Relaxed structures from a DFT study of F on O's site next to F on O's site in HfO2 (P21/c); on the O site with 3 Hf at a mean 2.08 Å and the O site with 3 Hf at a mean 2.08 Å

They can include metastable forms, forms that only their symmetry keeps from distorting, and reference structures, such as a clean host or a free molecule. Many lattices were held, and may come from another functional. Learned potentials proposed many of the starting structures, and made any amorphous part.

A supercell with the defect (2 F, 48 Hf and 94 O atoms, charge -1, net moment 1 μB), relaxed in HSE06:
144
Lattice="-4.2489 10.3633 -5.2169 4.2489 10.3633 5.2169 11.0918 -5.1816 -5.2374" pbc="T T T"
Hf 7.818 5.537 -9.196
O 6.295 6.494 -7.952
F 8.859 7.043 -7.921
O 6.61 3.776 -7.714
O 6.653 9.04 -7.717
O 8.465 0.837 -7.036
O 3.389 6.069 -7.042
O 8.48 11.233 -7.04
Hf 5.137 4.965 -6.78
Hf 5.075 10.151 -6.76
Hf 7.312 2.365 -6.333
F 8.221 5.613 -6.262
Hf 2.194 7.55 -6.298
Hf 7.33 7.595 -6.298
O 9.124 3.322 -6.103
O 9.006 -1.698 -6.021
O 3.915 3.486 -6.035
O -1.225 8.673 -5.999
O 3.901 8.65 -6.016
O 9.017 8.679 -5.979
O 10.71 -3.849 -5.381
O 10.816 6.448 -5.359
O 5.741 6.454 -5.354
O 10.863 11.624 -5.355
O 5.748 1.257 -5.348
O 10.866 1.256 -5.347
O 0.607 6.449 -5.327
O 0.62 11.606 -5.332
O 5.746 11.617 -5.346
O 6.218 3.925 -5.104
O 1.098 9.1 -5.084
O 6.232 9.098 -5.146
O 8.04 1.735 -4.411
O 2.936 6.886 -4.417
O 2.944 12.075 -4.43
O 8.046 12.101 -4.422
O 7.974 7.052 -4.302
Hf 4.656 2.815 -4.154
Hf 9.767 2.785 -4.159
Hf 4.655 13.174 -4.153
Hf 9.805 -2.374 -4.14
Hf -0.479 8.021 -4.12
Hf 4.66 7.972 -4.148
Hf 9.762 8.011 -4.107
Hf -0.62 13.083 -4.134
Hf 9.777 13.185 -4.135
Hf 6.875 0.215 -3.697
Hf 11.985 0.218 -3.717
Hf 1.744 5.387 -3.69
Hf 6.891 5.417 -3.724
Hf 11.992 5.404 -3.694
Hf 1.769 10.588 -3.697
Hf 6.884 10.585 -3.711
Hf 11.986 10.578 -3.707
Hf 6.884 15.772 -3.698
O 8.616 4.338 -3.47
O 8.591 -0.862 -3.415
O 3.454 4.28 -3.393
O 3.478 9.478 -3.414
O 8.616 9.544 -3.416
O -1.635 9.633 -3.381
O 3.46 14.662 -3.413
O 8.594 14.691 -3.434
O 5.318 1.339 -2.739
O 10.421 1.335 -2.742
O 0.191 6.528 -2.727
O 5.298 6.5 -2.729
O 10.418 6.512 -2.733
O 0.238 11.666 -2.715
O 5.314 11.699 -2.747
O 10.42 11.668 -2.744
O 5.305 16.877 -2.723
O 5.776 -1.337 -2.489
O 0.641 3.848 -2.53
O 10.901 3.84 -2.516
O 5.78 3.85 -2.493
O 0.651 9.024 -2.474
O 5.795 9.018 -2.525
O 10.896 9.019 -2.492
O 0.658 14.214 -2.453
O 5.779 14.219 -2.515
O 2.593 0.937 -1.955
O 7.606 0.871 -1.808
O 2.489 6.026 -1.797
O 7.607 6.016 -1.809
O 12.727 6.054 -1.83
O 2.523 11.238 -1.809
O 7.613 11.235 -1.827
O 2.493 16.419 -1.807
Hf 4.21 -0.208 -1.54
Hf 4.202 4.923 -1.509
Hf -0.892 4.951 -1.525
Hf 9.338 4.961 -1.545
Hf -0.868 10.116 -1.481
Hf 4.229 10.14 -1.546
Hf 9.334 10.15 -1.528
Hf -0.888 15.333 -1.517
Hf 4.212 15.333 -1.536
Hf 1.331 2.29 -1.109
Hf 6.42 2.376 -1.08
Hf 11.572 2.381 -1.095
Hf 1.332 7.541 -1.084
Hf 6.439 7.53 -1.1
Hf 11.569 7.555 -1.077
Hf 1.322 12.739 -1.091
Hf 6.454 12.749 -1.109
Hf 1.322 17.925 -1.09
O 3.005 3.41 -0.779
O 8.154 3.458 -0.82
O 13.277 3.464 -0.821
O 3.047 8.637 -0.812
O 8.155 8.622 -0.827
O 3.042 13.825 -0.807
O 4.865 6.416 -0.12
O 9.988 6.428 -0.126
O 4.886 11.622 -0.141
O 5.294 3.887 0.132
O 10.465 3.927 0.097
O 0.227 3.955 0.106
O 0.247 9.129 0.108
O 5.355 9.095 0.083
O 10.449 9.105 0.114
O 0.24 14.289 0.136
O 5.353 14.293 0.093
O 0.219 19.477 0.097
O 7.209 12.069 0.732
O 2.065 6.916 0.803
O 7.171 6.872 0.787
O 12.291 6.92 0.804
O 2.059 12.082 0.795
O 2.054 17.305 0.827
Hf 3.791 7.99 1.075
Hf 8.889 7.971 1.068
Hf 3.787 13.171 1.071
Hf 5.972 5.362 1.521
Hf 6.026 10.583 1.481
O 2.623 4.342 1.785
O 2.613 9.487 1.805
O 7.722 9.46 1.787
O 2.6 14.667 1.798
O 4.435 6.517 2.491
O 4.438 11.662 2.453
O 4.946 9.021 2.697
Hf 3.385 10.154 3.681
